Relaxed point defects in SnSiO3 (P2/c)

Each is one defect in a periodic cell, named by the atoms that it adds and removes. Nearby atoms may have rearranged, and its site needn't be the most stable one. Unless it was free, the lattice is the bulk crystal's, which may come from another functional.

Al in place of one Sn atom (AlO72Si24Sn23, charge +1), loosely relaxed in r2SCAN:
120
Lattice="6.6861 0 -11.2013 11.4933 -6.9642 -0.0922 -11.4933 -6.9642 0.0922" pbc="T T T"
O 8.615 -8.767 -10.863
O 8.662 -1.708 -10.886
O 10.946 -10.077 -10.795
O 10.943 -3.071 -10.766
Si 3.451 -11.751 -10.663
Si 3.459 -4.715 -10.636
Sn 14.916 -8.277 -10.076
Si 7.619 -7.704 -10.118
Si -3.843 -7.62 -10.051
O 14.169 -6.043 -10.094
O 1.397 -8.338 -10.02
Sn 3.449 -8.065 -10.039
O 2.701 -6.007 -9.978
O 12.777 -8.37 -9.862
O 4.09 -10.798 -9.475
Si 11.816 -9.625 -9.484
Si 0.434 -9.518 -9.478
O 3.903 -3.677 -9.474
Sn 6.372 -10.72 -9.427
O -3.063 -6.412 -9.355
Sn 12.152 -6.119 -9.373
O 8.425 -6.613 -9.274
Sn 0.617 -6.066 -9.249
Sn 7.167 -3.752 -9.205
O 6.631 -8.593 -9.116
O 6.817 -1.536 -9.016
O 1.235 -10.762 -8.808
O 1.18 -3.891 -8.769
O 10.703 -9.136 -8.394
O -0.509 -8.762 -8.389
O 8.795 -3.301 -7.953
O 3.165 -8.528 -7.813
O 3.222 -1.59 -7.766
Al -2.796 -6.044 -7.692
O -2.216 -4.399 -7.616
Sn 2.95 -10.722 -7.513
Sn 9.356 -6.51 -7.456
O 13.055 -6.442 -7.547
Sn 3.031 -3.796 -7.531
O 1.49 -6.459 -7.427
O 6.032 -10.597 -7.309
Si 9.752 -9.883 -7.287
Si -1.683 -9.143 -7.341
O 6.118 -3.788 -7.324
O 8.619 -8.71 -7.046
O -2.452 -7.709 -7.016
Sn 6.509 -8.332 -6.813
Si 13.866 -7.604 -6.807
O -4.345 -5.977 -6.823
Sn -4.763 -8.354 -6.692
Si 2.36 -7.592 -6.711
O 7.399 -6.089 -6.732
Si 6.501 -11.658 -6.161
Si 6.625 -4.781 -6.138
O -0.966 -9.7 -5.985
O -0.829 -3.098 -5.858
O 1.41 -1.683 -5.895
O 1.455 -8.652 -5.846
O 3.392 -6.913 -5.671
O 3.391 -13.908 -5.649
O 5.26 -12.143 -5.251
O 7.574 -10.867 -5.216
O 5.364 -5.273 -5.237
O 7.602 -3.873 -5.176
Si 0.152 -9.078 -4.975
Si 0.166 -2.164 -4.966
O 10.84 -7.831 -4.522
Si 4.346 -6.323 -4.5
Sn 11.613 -5.676 -4.487
Si -7.162 -6.311 -4.404
O 9.51 -5.528 -4.359
O -2 -5.552 -4.305
Sn 0.125 -5.632 -4.347
O -0.504 -7.791 -4.222
O 0.547 -10.201 -3.872
Si 8.507 -4.346 -3.893
Sn 8.8 -7.838 -3.804
O 5.087 -7.528 -3.754
Si -3 -4.365 -3.838
Sn -2.629 -7.788 -3.669
O -6.31 -7.476 -3.724
O 0.667 -3.085 -3.734
Sn 3.662 -10.168 -3.644
Sn 3.642 -3.204 -3.635
O 3.462 -12.389 -3.417
O 3.48 -5.402 -3.436
O -2.212 -3.107 -3.178
O -2.196 -10.065 -3.118
O -4.056 -5.031 -2.779
O 7.451 -5.02 -2.834
O 5.54 -10.126 -2.473
O 5.549 -3.147 -2.452
O -0.145 -12.346 -2.186
O -0.17 -5.331 -2.168
O 9.686 -7.497 -1.991
Sn -0.341 -10.147 -1.943
Sn -5.455 -7.882 -1.887
Sn 5.998 -7.885 -1.937
Sn -0.381 -3.124 -1.889
O -1.845 -7.423 -1.811
Si 6.355 -4.391 -1.792
O 2.744 -10.243 -1.727
Si -5.14 -4.404 -1.721
O 2.771 -3.302 -1.692
O 5.358 -5.595 -1.357
O -6.124 -5.609 -1.273
O -7.491 -7.942 -1.152
O 3.978 -7.941 -1.174
Si 10.492 -6.342 -1.248
Sn 3.237 -5.732 -1.218
Si -0.985 -6.283 -1.096
Sn -8.243 -5.749 -1.126
Si 3.244 -2.247 -0.558
Si 3.216 -9.238 -0.545
O -4.246 -10.872 -0.396
O -4.245 -3.912 -0.435
O -1.971 -12.259 -0.347
O -1.926 -5.236 -0.255
O 0.047 -6.967 -0.051
O -0.029 -0.061 -0.062

Al in place of one Sn atom (AlO72Si24Sn23, atomic moments summing to 0.5 μB), loosely relaxed in r2SCAN:
120
Lattice="6.6861 0 -11.2013 11.4933 -6.9642 -0.0922 -11.4933 -6.9642 0.0922" pbc="T T T"
O 6.618 -13.857 -11.144
O 11.116 -9.864 -10.892
O 10.979 -2.74 -10.936
O 8.57 -9.105 -10.817
O 8.568 -1.65 -10.843
Si 3.454 -11.577 -10.676
Si 3.563 -4.707 -10.62
Si 7.728 -7.838 -10.157
O 14.159 -5.908 -10.17
Sn 14.985 -8.08 -10.01
Si -3.898 -7.569 -9.957
O 12.88 -8.234 -9.862
Sn 3.482 -8.128 -9.921
O 2.741 -5.936 -9.94
O 1.368 -8.219 -9.782
O 3.911 -10.598 -9.469
Si 11.881 -9.467 -9.518
Si 0.321 -9.413 -9.464
O 8.634 -6.704 -9.492
O 4.05 -3.662 -9.475
Sn 12.142 -5.99 -9.388
Sn 6.942 -3.753 -9.269
Sn 7.01 -10.883 -9.242
O -3.112 -6.418 -9.184
Sn 0.692 -5.975 -9.243
O 6.787 -8.624 -9.048
O 6.743 -1.566 -9.007
O 1.098 -10.705 -8.846
O 1.225 -3.736 -8.772
O 10.744 -8.921 -8.482
O -0.791 -8.854 -8.402
O 8.899 -10.846 -8.063
O 8.859 -3.841 -8.145
O 3.225 -8.479 -7.737
O 3.231 -1.516 -7.722
Sn 2.953 -10.701 -7.561
O 13.088 -6.366 -7.58
Sn 9.356 -6.159 -7.637
Sn 3.085 -3.725 -7.557
Si -1.84 -9.571 -7.365
Si 9.688 -9.581 -7.422
O 1.547 -6.389 -7.399
Sn -2.134 -6.1 -7.406
O 6.123 -10.702 -7.267
O 6.043 -3.744 -7.324
O 8.675 -8.396 -6.979
O 7.316 -6.049 -6.974
O -2.837 -8.394 -6.86
Sn 6.559 -8.285 -6.887
Si 13.83 -7.542 -6.785
Sn -4.93 -8.219 -6.68
Si 2.325 -7.583 -6.686
O -4.169 -6.057 -6.613
Si 6.581 -4.806 -6.222
Si 6.571 -11.716 -6.084
O -0.921 -10.071 -6.102
O 1.353 -8.698 -5.967
O -0.902 -3.075 -6.042
O 1.327 -1.626 -5.933
O 3.305 -13.86 -5.568
O 3.268 -6.982 -5.503
O 5.375 -5.411 -5.304
O 7.604 -3.968 -5.253
O 5.297 -12.203 -5.193
O 7.62 -10.879 -5.139
Si 0.08 -9.242 -5.105
Si 0.093 -2.228 -5.053
O -0.674 -7.947 -4.457
Si 4.308 -6.307 -4.466
Sn 11.589 -5.746 -4.455
O 10.806 -7.959 -4.422
Sn 0.157 -5.752 -4.37
Si -7.207 -6.284 -4.343
O -1.957 -5.599 -4.254
O 9.461 -5.622 -4.321
O 0.534 -10.276 -3.946
Si 8.48 -4.396 -3.937
O 0.618 -3.286 -3.931
Sn 4.007 -9.672 -3.75
Si -2.947 -4.401 -3.79
Sn 8.774 -7.878 -3.681
Sn -2.654 -7.848 -3.685
O -6.386 -7.489 -3.652
Sn 3.688 -3.071 -3.699
O 4.966 -7.54 -3.631
O 3.555 -5.295 -3.414
O 3.446 -12.448 -3.29
O -2.215 -10.094 -3.209
O -2.15 -3.16 -3.119
O 7.382 -4.956 -2.861
O -4.001 -5.071 -2.728
O 5.787 -9.972 -2.503
O 5.597 -2.965 -2.503
O -0.17 -12.367 -2.188
O -0.091 -5.403 -2.153
Sn -0.347 -10.164 -2.014
Sn -0.238 -3.187 -1.969
O 3.126 -9.185 -1.946
Sn -5.4 -7.791 -1.888
O -1.764 -7.486 -1.871
O 9.631 -7.455 -1.86
Si 6.38 -4.21 -1.809
O 2.747 -2.877 -1.843
Sn 5.901 -7.747 -1.683
Si -5.024 -4.297 -1.706
Al -7.84 -5.708 -1.452
O -6.107 -5.406 -1.258
O 5.375 -5.341 -1.275
Si 10.465 -6.275 -1.18
Sn 3.341 -5.813 -1.222
Si -0.912 -6.375 -1.096
O -7.733 -7.454 -1.038
O 2.677 -11.497 -0.711
Si 3.159 -1.926 -0.603
O -4.183 -10.673 -0.465
Si 3.006 -9.92 -0.51
O -4.095 -3.859 -0.433
O -1.968 -12.108 -0.35
O -1.852 -5.339 -0.227
O 0.126 -7.139 -0.108

Al in place of one Sn atom (AlO72Si24Sn23, charge +1), relaxed in HSE06:
120
Lattice="6.6861 0 -11.2013 11.4933 -6.9642 -0.0922 -11.4933 -6.9642 0.0922" pbc="T T T"
O 8.606 -8.769 -10.879
O 8.661 -1.7 -10.891
O 10.939 -10.068 -10.792
O 10.939 -3.056 -10.758
Si 3.456 -11.757 -10.66
Si 3.457 -4.717 -10.633
Sn 14.9 -8.274 -10.077
Si 7.617 -7.709 -10.125
Si -3.839 -7.612 -10.056
O 14.176 -6.043 -10.084
O 1.393 -8.325 -10.026
Sn 3.445 -8.062 -10.039
O 2.705 -6.006 -9.969
O 12.768 -8.368 -9.858
O 4.098 -10.806 -9.477
Si 11.811 -9.622 -9.484
Si 0.436 -9.504 -9.48
O 3.898 -3.677 -9.477
Sn 6.364 -10.713 -9.428
O -3.058 -6.405 -9.362
Sn 12.164 -6.113 -9.364
O 8.432 -6.622 -9.285
Sn 0.625 -6.055 -9.234
Sn 7.169 -3.735 -9.2
O 6.629 -8.591 -9.127
O 6.827 -1.517 -9.015
O 1.239 -10.745 -8.814
O 1.179 -3.884 -8.773
O 10.701 -9.143 -8.395
O -0.503 -8.753 -8.389
O 8.789 -3.258 -7.945
O 3.154 -8.517 -7.805
O 3.215 -1.586 -7.766
Al -2.797 -6.036 -7.698
O -2.207 -4.396 -7.612
Sn 2.947 -10.701 -7.52
Sn 9.342 -6.517 -7.468
O 13.051 -6.445 -7.537
Sn 3.033 -3.784 -7.536
O 1.49 -6.448 -7.413
O 6.027 -10.603 -7.306
Si 9.757 -9.881 -7.284
Si -1.675 -9.116 -7.341
O 6.123 -3.785 -7.322
O 8.618 -8.716 -7.052
O -2.442 -7.69 -7.018
Sn 6.508 -8.343 -6.82
Si 13.864 -7.606 -6.802
O -4.353 -5.981 -6.836
Sn -4.731 -8.352 -6.693
Si 2.358 -7.582 -6.703
O 7.394 -6.086 -6.745
Si 6.494 -11.666 -6.166
Si 6.626 -4.783 -6.141
O -0.962 -9.673 -5.987
O -0.82 -3.092 -5.861
O 1.416 -1.684 -5.886
O 1.456 -8.64 -5.834
O 3.395 -6.908 -5.667
O 3.39 -13.915 -5.645
O 5.257 -12.158 -5.261
O 7.568 -10.884 -5.218
O 5.362 -5.277 -5.247
O 7.599 -3.883 -5.173
Si 0.152 -9.068 -4.969
Si 0.17 -2.164 -4.963
O 10.843 -7.833 -4.52
Si 4.352 -6.322 -4.502
Sn 11.597 -5.683 -4.494
Si -7.162 -6.319 -4.408
O 9.502 -5.536 -4.359
O -2.005 -5.56 -4.303
Sn 0.114 -5.637 -4.34
O -0.506 -7.786 -4.216
O 0.545 -10.192 -3.875
Si 8.503 -4.354 -3.894
Sn 8.806 -7.845 -3.798
O 5.092 -7.527 -3.762
Si -3.004 -4.373 -3.841
Sn -2.623 -7.792 -3.663
O -6.309 -7.482 -3.732
O 0.664 -3.08 -3.73
Sn 3.666 -10.183 -3.641
Sn 3.649 -3.214 -3.626
O 3.468 -12.401 -3.419
O 3.49 -5.409 -3.433
O -2.212 -3.119 -3.186
O -2.196 -10.075 -3.125
O -4.057 -5.03 -2.78
O 7.449 -5.019 -2.834
O 5.538 -10.136 -2.467
O 5.548 -3.156 -2.441
O -0.15 -12.359 -2.19
O -0.18 -5.339 -2.163
Sn -0.35 -10.164 -1.957
O 9.686 -7.506 -1.986
Sn -5.463 -7.887 -1.893
Sn 5.988 -7.892 -1.944
Sn -0.385 -3.136 -1.892
O -1.856 -7.422 -1.804
Si 6.36 -4.397 -1.789
O 2.751 -10.248 -1.726
Si -5.138 -4.408 -1.721
O 2.775 -3.298 -1.686
O 5.367 -5.6 -1.352
O -6.118 -5.613 -1.273
O -7.495 -7.941 -1.156
O 3.971 -7.943 -1.179
Si 10.49 -6.348 -1.249
Sn 3.255 -5.736 -1.211
Si -0.991 -6.287 -1.092
Sn -8.227 -5.753 -1.124
Si 3.245 -2.242 -0.557
Si 3.211 -9.238 -0.548
O -4.238 -10.885 -0.396
O -4.241 -3.921 -0.437
O -1.971 -12.269 -0.344
O -1.929 -5.244 -0.243
O 0.043 -6.971 -0.055
O -0.028 -0.061 -0.064

Al in place of one Sn atom (AlO72Si24Sn23, atomic moments summing to 0.5 μB), relaxed in HSE06:
120
Lattice="6.6861 0 -11.2013 11.4933 -6.9642 -0.0922 -11.4933 -6.9642 0.0922" pbc="T T T"
O 8.721 -1.663 -10.959
O 8.604 -8.813 -10.901
O 10.967 -10.056 -10.77
O 10.963 -3.074 -10.764
Si 3.458 -11.772 -10.66
Si 3.452 -4.736 -10.607
O 1.432 -8.378 -10.054
Si 7.632 -7.742 -10.142
Si -3.797 -7.602 -10.12
O 14.173 -6.074 -10.134
Sn 3.47 -8.081 -10.027
O 2.695 -6.039 -9.972
Sn 15.062 -8.267 -9.907
O 12.83 -8.401 -9.808
O 4.091 -10.832 -9.464
Si 11.843 -9.636 -9.455
Si 0.473 -9.549 -9.482
Sn 6.369 -10.763 -9.404
O -3.082 -6.402 -9.354
Sn 12.186 -6.222 -9.389
O 3.86 -3.713 -9.427
O 8.478 -6.674 -9.315
Sn 0.604 -6.13 -9.234
Sn 7.291 -3.722 -9.157
O 6.866 -1.578 -9.161
O 6.641 -8.617 -9.141
O 1.276 -10.802 -8.843
O 1.146 -3.945 -8.754
O 10.736 -9.142 -8.364
O -0.408 -8.788 -8.369
O 8.881 -3.199 -7.96
O 3.157 -8.557 -7.794
Al -2.773 -6.05 -7.677
O -2.224 -4.371 -7.634
O 3.105 -1.756 -7.622
Sn 2.942 -10.751 -7.524
Sn 9.338 -6.475 -7.483
O 13.078 -6.503 -7.548
Sn 2.964 -3.933 -7.501
O 1.511 -6.479 -7.423
O 6.092 -3.715 -7.357
O 6.019 -10.572 -7.287
Si 9.748 -9.869 -7.283
Si -1.63 -9.031 -7.316
Sn 5.903 -1.116 -7.236
O 8.615 -8.693 -7.065
O -2.16 -7.538 -6.999
Sn 6.509 -8.328 -6.869
O 7.389 -5.996 -6.821
O -4.34 -5.947 -6.844
Si 13.814 -7.661 -6.733
Si 2.375 -7.608 -6.696
Si 6.497 -11.658 -6.166
Si 6.617 -4.703 -6.182
O -0.943 -9.654 -5.961
O 1.483 -8.635 -5.789
O -0.877 -3.076 -5.824
O 1.342 -1.653 -5.767
O 3.428 -6.919 -5.686
O 3.358 -0.011 -5.605
O 5.242 -12.166 -5.283
O 5.368 -5.251 -5.285
O 7.545 -10.866 -5.197
O 7.583 -3.861 -5.171
Si 0.162 -9.052 -4.943
Si 0.089 -2.16 -4.89
O 10.78 -7.817 -4.461
Si 4.38 -6.308 -4.528
Sn 11.561 -5.664 -4.508
Si -7.165 -6.318 -4.402
O 9.472 -5.536 -4.382
Sn 0.114 -5.62 -4.315
O -1.997 -5.522 -4.292
O -0.478 -7.77 -4.173
Si 8.48 -4.347 -3.911
O 0.544 -10.185 -3.85
Sn 8.753 -7.808 -3.777
O 5.121 -7.501 -3.766
Si -3.019 -4.359 -3.829
Sn -2.635 -7.762 -3.715
O -6.313 -7.469 -3.715
Sn 3.719 -3.198 -3.655
O 0.574 -3.087 -3.665
Sn 3.691 -10.176 -3.631
O 3.515 -5.39 -3.464
O 3.472 -12.385 -3.42
O -2.211 -10.086 -3.122
O -2.263 -3.1 -3.144
O -4.065 -5.048 -2.777
O 7.446 -5.036 -2.84
O 5.564 -10.13 -2.467
O 5.583 -3.147 -2.459
O -0.183 -12.343 -2.226
O -0.2 -5.33 -2.136
Sn -0.4 -10.144 -1.958
O 9.637 -7.481 -1.961
Sn -5.421 -7.866 -1.899
Sn 5.995 -7.877 -1.928
O -1.876 -7.416 -1.806
Si 6.37 -4.396 -1.792
Sn -0.466 -3.142 -1.831
O 2.807 -10.292 -1.708
Si -5.128 -4.409 -1.711
O 2.844 -3.309 -1.713
O 5.356 -5.578 -1.35
Si 10.487 -6.332 -1.265
O -6.124 -5.601 -1.266
O 3.972 -7.953 -1.186
O -7.434 -7.948 -1.172
Sn 3.241 -5.703 -1.248
Si -1.001 -6.303 -1.078
Sn -8.224 -5.752 -1.134
Si 3.303 -2.246 -0.583
Si 3.237 -9.253 -0.541
O -4.216 -10.888 -0.409
O -4.228 -3.943 -0.43
O -1.943 -12.252 -0.328
O -1.921 -5.263 -0.2
O 0.053 -7.004 -0.068
O 0.029 -0.04 -0.139

Al in place of one Sn atom (AlO72Si24Sn23, charge -1), relaxed in HSE06:
120
Lattice="6.6861 0 -11.2013 11.4933 -6.9642 -0.0922 -11.4933 -6.9642 0.0922" pbc="T T T"
O 6.755 -13.842 -11.146
O 6.629 -7.028 -11.121
O 8.623 -8.723 -10.864
O 8.704 -1.65 -10.855
O 10.937 -3.082 -10.78
Si 3.476 -11.735 -10.655
O 10.929 -10.04 -10.747
Si 3.423 -4.781 -10.621
O 14.191 -6.068 -10.151
Sn 14.915 -8.248 -10.119
Si 7.661 -7.657 -10.068
Sn 3.352 -8.109 -10.045
Si -3.756 -7.564 -9.959
O 12.81 -8.367 -9.889
O 2.638 -6.036 -9.938
O 1.279 -8.33 -9.849
O 4.024 -10.794 -9.454
Si 11.814 -9.566 -9.457
O 3.918 -3.76 -9.463
Si 0.337 -9.563 -9.405
Sn 12.182 -6.075 -9.371
Sn 6.775 -10.704 -9.266
O 8.479 -6.502 -9.338
O -2.95 -6.441 -9.158
Sn 0.523 -6.093 -9.193
Sn 7.02 -3.75 -9.243
O 6.805 -8.572 -8.989
O 6.866 -1.552 -9.026
O 1.197 -10.79 -8.786
O 1.121 -3.842 -8.695
O 10.727 -8.944 -8.412
O -0.727 -8.952 -8.342
O 8.903 -3.878 -8.071
O 8.932 -10.894 -7.974
O 3.227 -8.536 -7.812
O 3.232 -1.573 -7.79
Sn 3.031 -10.745 -7.555
O 13.147 -6.383 -7.582
Al -2.42 -5.768 -7.601
Sn 9.361 -6.08 -7.536
Sn 3.011 -3.761 -7.545
O 1.506 -6.535 -7.437
O 6.086 -10.668 -7.281
Si -1.798 -9.594 -7.291
Si 9.693 -9.606 -7.338
O 6.124 -3.709 -7.31
O 8.674 -8.426 -6.924
O -2.795 -8.441 -6.812
Si 13.889 -7.58 -6.833
O 7.331 -6.034 -6.793
Sn -4.819 -8.192 -6.703
Sn 6.607 -8.21 -6.736
Si 2.37 -7.667 -6.711
O -4.037 -5.939 -6.727
Si 6.623 -11.685 -6.138
Si 6.573 -4.744 -6.147
O -0.862 -10.126 -6.049
O 1.429 -8.77 -5.952
O 1.365 -1.64 -5.998
O -0.874 -3.039 -5.947
O 3.345 -6.988 -5.618
Sn -0.311 -5.737 -5.61
O -8.12 -6.963 -5.521
O 5.37 -12.272 -5.298
O 5.283 -5.271 -5.311
O 7.576 -3.922 -5.155
O 7.583 -10.809 -5.147
Si 0.095 -9.182 -5.101
Si 0.176 -2.163 -5.019
O -0.714 -7.838 -4.718
O 10.857 -7.85 -4.507
Si 4.307 -6.31 -4.505
Si -7.122 -6.335 -4.415
Sn 11.552 -5.687 -4.449
O 9.463 -5.581 -4.312
O -2.075 -5.583 -4.234
Si 8.471 -4.385 -3.864
O 0.526 -10.06 -3.819
Si -2.994 -4.347 -3.781
O 0.812 -3.049 -3.842
Sn 8.859 -7.901 -3.683
Sn -2.616 -7.662 -3.733
O -6.349 -7.513 -3.679
O 5.097 -7.464 -3.736
Sn 3.475 -3.197 -3.672
Sn 3.677 -10.152 -3.614
O 3.528 -12.36 -3.449
O 3.455 -5.379 -3.45
O -2.137 -3.123 -3.165
O -2.222 -10.114 -3.115
O 7.388 -5.032 -2.822
O -4.069 -4.97 -2.721
O 5.537 -10.082 -2.427
O 5.527 -3.128 -2.42
O -0.112 -12.343 -2.169
Sn -0.168 -3.24 -1.955
Sn -0.433 -10.075 -1.935
Sn -5.447 -7.954 -1.893
Sn 5.991 -7.821 -1.917
O -1.609 -7.471 -1.944
O 9.754 -7.48 -1.886
O -0.01 -5.29 -1.938
Si 6.322 -4.376 -1.771
O 2.779 -10.243 -1.697
Si -5.16 -4.368 -1.674
O 2.727 -3.263 -1.68
O -6.148 -5.567 -1.25
O 5.314 -5.57 -1.339
O 3.969 -7.924 -1.172
Si 10.562 -6.304 -1.181
Sn -8.224 -5.752 -1.151
Sn 3.18 -5.727 -1.243
O -7.48 -7.935 -1.139
Si -0.924 -6.293 -1.087
Si 3.223 -9.216 -0.528
Si 3.247 -2.226 -0.546
O -4.249 -10.884 -0.393
O -4.277 -3.912 -0.371
O -1.936 -12.216 -0.331
O -2.045 -5.377 -0.291

Fe in place of one Sn atom (FeO72Si24Sn23, atomic moments summing to 3.9 μB), loosely relaxed in r2SCAN:
120
Lattice="6.6861 0 -11.2013 11.4933 -6.9642 -0.0922 -11.4933 -6.9642 0.0922" pbc="T T T"
O 8.603 -1.866 -10.971
O 10.95 -10.056 -10.76
O 8.672 -8.67 -10.844
O 10.96 -3.116 -10.805
Si 3.481 -11.717 -10.645
Si 3.428 -4.749 -10.622
Sn 14.973 -8.239 -10.059
Si -3.787 -7.699 -10.101
Si 7.684 -7.601 -10.088
O 14.21 -6.037 -10.091
Sn 3.436 -8.161 -9.989
O 1.345 -8.357 -9.924
O 12.857 -8.379 -9.946
O 2.668 -6.021 -9.94
O 3.986 -10.707 -9.476
Si 11.858 -9.571 -9.484
O -2.82 -6.584 -9.496
O 3.902 -3.699 -9.479
Si 0.373 -9.563 -9.448
Sn 12.174 -6.105 -9.388
O 8.458 -6.416 -9.347
Sn 6.884 -10.686 -9.219
Sn 0.596 -6.067 -9.203
Sn 6.981 -3.749 -9.233
O 6.826 -8.525 -9.014
O 6.848 -1.548 -9.045
O 1.184 -10.804 -8.782
O 1.161 -3.849 -8.719
O -0.669 -8.891 -8.397
O 10.794 -8.916 -8.428
O 8.957 -10.849 -7.999
O 8.831 -3.69 -8.021
O 3.151 -8.547 -7.792
Fe -2.655 -5.854 -7.801
O 3.207 -1.598 -7.758
Sn 3.012 -10.748 -7.56
O 13.04 -6.471 -7.553
Sn 9.384 -5.99 -7.554
Sn 3.052 -3.786 -7.527
Si 9.733 -9.569 -7.368
O 1.472 -6.476 -7.39
O 6.069 -10.619 -7.273
Si -1.797 -9.398 -7.341
O 6.019 -3.776 -7.328
O 8.726 -8.367 -6.96
O -2.703 -8.106 -6.96
Sn 6.637 -8.163 -6.762
Si 13.86 -7.612 -6.795
O 7.379 -6 -6.78
Sn -4.797 -8.135 -6.655
Si 2.33 -7.629 -6.695
O -4.267 -5.992 -6.654
Si 6.519 -11.646 -6.097
Si 6.567 -4.733 -6.147
O -0.968 -9.907 -6.018
O -0.866 -3.06 -5.982
O 1.401 -8.696 -5.868
O 1.418 -1.691 -5.864
O 3.384 -13.888 -5.648
O 3.367 -6.973 -5.64
O 5.258 -12.112 -5.189
O 7.584 -10.829 -5.16
O 5.338 -5.293 -5.241
O 7.572 -3.863 -5.182
Si 0.095 -9.165 -5.024
Si 0.136 -2.206 -5.007
O 10.849 -7.883 -4.479
Si 4.339 -6.363 -4.5
Sn 11.617 -5.686 -4.486
Si -7.183 -6.294 -4.389
O 9.501 -5.538 -4.391
O -0.603 -7.87 -4.324
Sn 0.119 -5.693 -4.345
O -1.992 -5.553 -4.279
O 0.525 -10.238 -3.883
Si 8.493 -4.36 -3.916
Sn 8.804 -7.832 -3.794
O 5.11 -7.546 -3.756
Si -2.995 -4.371 -3.805
O 0.598 -3.213 -3.823
Sn -2.672 -7.809 -3.684
O -6.357 -7.463 -3.683
Sn 3.707 -3.24 -3.689
Sn 3.645 -10.164 -3.629
O 3.418 -12.381 -3.409
O 3.482 -5.434 -3.44
O -2.22 -10.079 -3.133
O -2.208 -3.119 -3.135
O 7.449 -5.055 -2.861
O -4.055 -5.047 -2.753
O 5.53 -10.142 -2.463
O 5.57 -3.168 -2.483
O -0.149 -12.349 -2.193
O -0.166 -5.369 -2.149
O 9.666 -7.464 -1.963
Sn -0.362 -10.15 -1.944
Sn -5.473 -7.873 -1.863
Sn 6.032 -7.899 -1.94
Sn -0.364 -3.164 -1.917
O -1.819 -7.46 -1.839
Si 6.371 -4.411 -1.81
O 2.818 -3.346 -1.762
O 2.742 -10.232 -1.687
Si -5.154 -4.42 -1.71
O 5.368 -5.608 -1.374
O -6.148 -5.624 -1.275
O 4.014 -7.945 -1.19
Si 10.506 -6.329 -1.223
Sn 3.251 -5.744 -1.226
O -7.516 -7.963 -1.138
Si -1.003 -6.314 -1.085
Sn -8.273 -5.757 -1.114
Si 3.247 -2.308 -0.593
Si 3.24 -9.215 -0.526
O -4.228 -10.893 -0.428
O -4.276 -3.936 -0.413
O -1.921 -12.229 -0.303
O -1.976 -5.273 -0.271
O 0.021 -0.062 -0.075
O 0.004 -6.987 -0.01

Fe in place of one Sn atom (FeO72Si24Sn23, charge +2, atomic moments summing to 4 μB), loosely relaxed in r2SCAN:
120
Lattice="6.6861 0 -11.2013 11.4933 -6.9642 -0.0922 -11.4933 -6.9642 0.0922" pbc="T T T"
O 8.64 -8.701 -10.864
O 8.634 -1.762 -10.94
O 10.937 -10.066 -10.784
O 10.948 -3.086 -10.784
Si 3.471 -11.74 -10.657
Si 3.439 -4.715 -10.628
Sn 14.925 -8.263 -10.079
Si -3.824 -7.672 -10.058
Si 7.639 -7.659 -10.096
O 14.189 -6.037 -10.089
O 1.342 -8.312 -9.994
Sn 3.411 -8.069 -10.007
O 2.67 -5.998 -9.961
O 12.797 -8.364 -9.915
O 4.105 -10.785 -9.473
Si 11.82 -9.591 -9.489
Si 0.402 -9.523 -9.467
O 3.892 -3.674 -9.472
Sn 6.423 -10.704 -9.391
O -2.95 -6.493 -9.39
Sn 12.159 -6.102 -9.391
O 8.412 -6.524 -9.279
Sn 0.596 -6.041 -9.226
Sn 7.123 -3.814 -9.218
O 6.688 -8.575 -9.086
O 6.861 -1.579 -9.012
O 1.232 -10.758 -8.813
O 1.161 -3.866 -8.755
O 10.737 -9.032 -8.403
O -0.597 -8.83 -8.38
O 8.887 -3.616 -8.006
O 3.137 -8.52 -7.815
O 3.204 -1.579 -7.779
Fe -2.632 -6.062 -7.65
O -2.286 -4.233 -7.703
O 13.027 -6.44 -7.556
Sn 2.966 -10.723 -7.528
Sn 9.368 -6.248 -7.49
Sn 3.017 -3.777 -7.531
O 1.446 -6.458 -7.408
O 6.028 -10.612 -7.309
Si 9.762 -9.758 -7.303
Si -1.725 -9.357 -7.334
O 6.126 -3.761 -7.32
O 8.664 -8.588 -6.99
O -2.604 -8 -6.957
Sn 6.578 -8.271 -6.802
Si 13.856 -7.588 -6.818
O -4.353 -6.013 -6.812
Sn -4.822 -8.294 -6.713
Si 2.333 -7.59 -6.71
O 7.387 -6.06 -6.723
Si 6.505 -11.662 -6.165
Si 6.613 -4.753 -6.128
O -0.93 -9.863 -5.996
O -0.81 -3.089 -5.896
O 1.43 -1.666 -5.874
O 1.431 -8.652 -5.844
O 3.386 -13.863 -5.681
O 3.377 -6.898 -5.688
O 5.281 -12.138 -5.22
O 7.595 -10.874 -5.238
O 5.354 -5.248 -5.224
O 7.615 -3.86 -5.178
Si 0.132 -9.129 -4.997
Si 0.174 -2.173 -4.976
O 10.841 -7.84 -4.521
Si 4.329 -6.315 -4.517
Sn 11.611 -5.691 -4.487
Si -7.186 -6.29 -4.415
O -0.59 -7.835 -4.306
Sn 0.108 -5.669 -4.339
O -2.023 -5.594 -4.303
O 9.5 -5.552 -4.322
O 0.577 -10.195 -3.857
Si -2.998 -4.369 -3.855
Si 8.511 -4.339 -3.894
Sn 8.834 -7.838 -3.762
O 5.069 -7.532 -3.784
O 0.672 -3.113 -3.754
Sn 3.622 -10.157 -3.651
O -6.38 -7.488 -3.726
Sn 3.633 -3.219 -3.67
Sn -2.628 -7.822 -3.608
O 3.434 -12.373 -3.421
O 3.462 -5.406 -3.444
O -2.195 -3.107 -3.213
O -2.184 -10.042 -3.148
O -4.051 -5.012 -2.781
O 7.458 -4.993 -2.829
O 5.536 -10.104 -2.454
O 5.57 -3.107 -2.427
O -0.111 -12.355 -2.173
O -0.178 -5.346 -2.165
Sn 5.982 -7.883 -1.991
O 9.745 -7.521 -1.969
Sn -0.302 -10.159 -1.932
Sn -5.511 -7.874 -1.931
Sn -0.361 -3.137 -1.899
O -1.815 -7.452 -1.793
Si 6.371 -4.37 -1.782
O 2.735 -10.23 -1.713
Si -5.137 -4.393 -1.726
O 2.797 -3.315 -1.724
O 5.376 -5.597 -1.396
O -6.113 -5.631 -1.317
O 4.002 -7.931 -1.185
Si 10.517 -6.337 -1.228
Sn 3.251 -5.721 -1.22
O -7.491 -7.934 -1.134
Si -0.99 -6.284 -1.077
Sn -8.245 -5.727 -1.122
Si 3.251 -2.267 -0.575
Si 3.223 -9.217 -0.538
O -1.97 -12.25 -0.368
O -4.242 -10.864 -0.381
O -4.267 -3.912 -0.425
O -1.961 -5.246 -0.263
O 0.03 -6.951 -0.019
O -0.023 -0.03 -0.007
